Relaxed surfaces of V3O5 (Cmcm)

Miller indices refer to the conventional cell with roughly a = 3.7 Å, b = 9.7 Å, c = 9.9 Å. A slab's termination, or an adsorbate's site, needn't be the most stable one. Unless it was free, the lattice is the bulk crystal's, which may come from another functional.

A (023) slab (40 O and 24 V atoms, net moment 40 μB), relaxed in r2SCAN+rVV10 with the first 28 atoms held:
64
Lattice="3.7123 0 0 1.8561 17.5197 0 0 0 25.0888" pbc="T T F"
O 3.712 12.48 10.562
O 3.712 4.843 10.752
V 3.712 10.622 10.843
V 1.856 5.354 10.949
O 3.712 16.401 10.935
V 3.712 14.29 11.066
V 1.856 16.78 11.33
V 1.856 8.196 11.447
O 1.856 14.67 11.461
V 3.712 2.929 11.553
O 3.712 8.708 11.644
O 3.712 1.071 11.834
O 1.856 3.519 11.945
O 1.856 6.518 12.423
O 3.712 11.081 12.666
O 3.712 14.081 13.144
O 1.856 16.529 13.255
O 1.856 8.892 13.444
V 1.856 14.671 13.536
O 3.712 2.93 13.627
V 3.712 9.403 13.642
V 3.712 0.819 13.759
V 1.856 3.31 14.023
V 3.712 12.246 14.14
O 1.856 1.199 14.154
V 1.856 6.978 14.245
O 1.856 12.757 14.337
O 1.856 5.12 14.527
O 3.712 3.066 7.362
O 1.856 8.632 7.777
O 3.712 6.089 7.858
O 1.856 0.592 8.006
O 1.856 12.171 8.092
V 1.856 6.677 8.177
V 3.712 1.292 8.331
V 1.856 10.165 8.485
V 3.712 4.222 8.568
V 3.712 12.641 8.651
O 3.712 10.592 8.791
O 1.856 4.693 8.933
O 3.712 14.617 8.927
V 3.712 16.426 9.007
O 1.856 16.98 9.288
O 3.712 2.483 9.715
O 1.856 7.031 9.985
O 1.856 10.04 10.409
O 3.712 7.56 14.679
O 3.712 10.569 15.103
O 1.856 15.117 15.373
O 3.712 0.62 15.8
V 1.856 1.174 16.082
O 1.856 2.983 16.162
O 3.712 12.907 16.156
O 1.856 7.008 16.298
V 1.856 4.958 16.438
V 1.856 13.378 16.521
V 3.712 7.434 16.604
V 1.856 16.308 16.757
V 3.712 10.923 16.911
O 3.712 5.429 16.996
O 3.712 17.007 17.083
O 1.856 11.511 17.231
O 3.712 8.967 17.312
O 1.856 14.534 17.727

A (110) slab (40 O and 24 V atoms, net moment 40 μB), relaxed in r2SCAN+rVV10 with the first 28 atoms held:
64
Lattice="5.205 0 0 0 9.7016 0 0 0 27.1088" pbc="T T F"
O 0.41 2.425 11.001
V 0.823 7.276 11.158
V 1.323 0.58 11.349
V 1.323 4.271 11.349
O 2.123 6.013 11.655
O 2.123 8.539 11.655
O 2.991 1.162 11.986
O 2.991 3.688 11.986
V 3.792 5.43 12.291
V 3.792 9.122 12.291
V 4.291 2.425 12.482
O 4.704 7.276 12.64
O 0.161 0.699 12.892
O 0.161 4.152 12.892
O 3.63 5.549 14.216
O 3.63 9.003 14.216
O 4.291 2.425 14.469
V 4.704 7.276 14.627
V 5.204 0.58 14.817
V 5.204 4.271 14.817
O 0.799 6.013 15.123
O 0.799 8.539 15.123
O 1.668 1.162 15.454
O 1.668 3.688 15.454
V 2.468 5.43 15.76
V 2.468 9.122 15.76
V 2.968 2.425 15.95
O 3.381 7.276 16.108
O 1.314 5.553 7.327
O 1.314 8.999 7.327
O 1.969 2.425 7.723
V 2.231 7.276 7.824
V 2.64 0.6 7.934
V 2.64 4.251 7.934
O 3.609 6.005 8.08
O 3.609 8.548 8.08
O 4.402 1.103 8.47
O 4.402 3.747 8.47
V 0.045 5.438 8.738
V 0.045 9.114 8.738
V 0.477 2.425 8.987
O 0.914 7.276 9.189
O 1.539 0.657 9.474
O 1.539 4.194 9.474
O 4.958 5.567 10.715
O 4.958 8.985 10.715
O 4.037 0.716 16.394
O 4.037 4.135 16.394
O 2.251 5.508 17.635
O 2.251 9.045 17.635
O 2.876 2.425 17.92
V 3.313 7.276 18.122
V 3.746 0.587 18.371
V 3.746 4.263 18.371
O 4.594 5.954 18.639
O 4.594 8.598 18.639
O 0.181 1.154 19.029
O 0.181 3.697 19.029
V 1.151 5.451 19.175
V 1.151 9.101 19.175
V 1.56 2.425 19.284
O 1.822 7.276 19.386
O 2.477 0.702 19.782
O 2.477 4.149 19.782

A (100) slab (60 O and 36 V atoms, net moment 60 μB), relaxed in r2SCAN+rVV10 with the first 32 atoms held:
96
Lattice="9.7256 0 0 0 9.7016 0 0 0 23.8407" pbc="T T F"
V 8.404 0.58 10.992
O 3.006 0.699 10.992
O 0.465 1.162 10.992
V 1.856 2.425 10.992
O 7.427 2.425 10.992
O 0.465 3.688 10.992
O 3.006 4.152 10.992
V 8.404 4.271 10.992
V 1.321 5.43 10.992
O 6.719 5.549 10.992
O 9.261 6.013 10.992
O 2.298 7.276 10.992
V 7.869 7.276 10.992
O 9.261 8.539 10.992
O 6.719 9.003 10.992
V 1.321 9.122 10.992
V 3.542 0.58 12.848
O 7.869 0.699 12.848
O 5.327 1.162 12.848
O 2.565 2.425 12.848
V 6.719 2.425 12.848
O 5.327 3.688 12.848
O 7.869 4.152 12.848
V 3.542 4.271 12.848
V 6.184 5.43 12.848
O 1.856 5.549 12.848
O 4.398 6.013 12.848
V 3.007 7.276 12.848
O 7.161 7.276 12.848
O 4.398 8.539 12.848
O 1.856 9.003 12.848
V 6.184 9.122 12.848
O 0.415 1.143 7.096
O 0.415 3.708 7.096
O 9.311 5.994 7.096
O 9.311 8.558 7.096
V 8.346 0.609 7.309
O 2.831 0.742 7.294
O 2.831 4.109 7.294
V 8.346 4.242 7.309
V 1.379 5.459 7.309
O 6.894 5.593 7.294
O 6.894 8.96 7.294
V 1.379 9.093 7.309
V 1.796 2.425 7.398
O 7.605 2.425 7.385
O 2.12 7.276 7.385
V 7.929 7.276 7.398
V 3.513 0.568 9.069
O 5.335 1.136 9.08
V 6.724 2.425 9.127
O 5.335 3.714 9.08
V 3.513 4.282 9.069
V 6.213 5.419 9.069
O 4.391 5.987 9.08
V 3.002 7.276 9.127
O 4.391 8.565 9.08
V 6.213 9.133 9.069
O 7.888 0.659 9.168
O 2.553 2.425 9.154
O 7.888 4.192 9.168
O 1.838 5.51 9.168
O 7.173 7.276 9.154
O 1.838 9.043 9.168
O 3.025 0.659 14.672
V 1.861 2.425 14.714
O 7.416 2.425 14.687
O 3.025 4.192 14.672
O 6.701 5.51 14.672
O 2.31 7.276 14.687
V 7.865 7.276 14.714
O 6.701 9.043 14.672
V 8.375 0.568 14.772
O 0.472 1.136 14.761
O 0.472 3.714 14.761
V 8.375 4.282 14.772
V 1.35 5.419 14.772
O 9.254 5.987 14.761
O 9.254 8.565 14.761
V 1.35 9.133 14.772
V 6.659 2.425 16.443
V 3.066 7.276 16.443
V 3.483 0.609 16.531
O 7.694 0.742 16.547
O 2.742 2.425 16.456
O 7.694 4.109 16.547
V 3.483 4.242 16.531
V 6.242 5.459 16.531
O 2.032 5.593 16.547
O 6.983 7.276 16.456
O 2.032 8.96 16.547
V 6.242 9.093 16.531
O 5.278 1.143 16.744
O 5.278 3.708 16.744
O 4.448 5.994 16.744
O 4.448 8.558 16.744

A (011) slab (40 O and 24 V atoms, net moment 40 μB), relaxed in r2SCAN+rVV10 with the first 23 atoms held:
64
Lattice="3.7123 0 0 0 13.7371 0 0 0 28.1047" pbc="T T F"
O 1.856 10.82 11.654
O 0 8.521 11.989
O 0 4.61 12.31
V 1.856 8.984 12.282
V 0 6.487 12.399
O 1.856 13.668 12.711
O 1.856 6.988 12.899
V 0 0.433 13.211
O 0 2.31 13.3
V 1.856 11.673 13.328
O 0 12.136 13.622
O 1.856 9.836 13.956
V 0 3.986 14.149
O 0 6.082 14.434
O 1.856 4.281 14.611
V 1.856 6.376 14.896
O 0 0.526 15.088
O 1.856 11.963 15.423
O 1.856 8.052 15.745
V 0 12.426 15.716
V 1.856 9.929 15.833
O 0 3.374 16.145
O 0 10.431 16.333
O 1.856 11.135 7.44
O 0 13.041 7.357
V 0 11.143 7.474
V 1.856 13.372 7.928
O 0 7.476 8.266
O 1.856 4.923 8.425
O 1.856 1.413 8.638
V 0 5.516 8.884
V 1.856 3.13 9.155
O 0 10.335 9.241
O 0 3.585 9.54
V 0 8.261 9.734
O 1.856 12.711 9.683
V 1.856 10.784 9.808
O 1.856 8.711 10.15
O 0 6.441 10.479
V 1.856 0.569 10.688
O 1.856 2.666 11.032
O 0 0.864 11.14
V 0 2.934 11.503
V 1.856 3.849 16.678
O 1.856 5.777 16.725
V 0 1.392 16.781
O 1.856 1.723 16.99
O 0 13.28 17.383
V 1.856 7.467 17.607
O 1.856 9.566 17.861
O 0 7.886 18.233
V 0 9.957 18.233
O 1.856 3.724 18.561
O 0 1.595 18.899
O 0 11.322 19.202
V 0 13.249 19.218
V 1.856 1.925 19.404
O 1.856 6.556 19.472
O 1.856 13.712 19.645
V 0 6.979 20.001
V 1.856 4.641 20.136
O 0 5.088 20.532
O 1.856 2.727 20.848
O 0 8.083 21.128
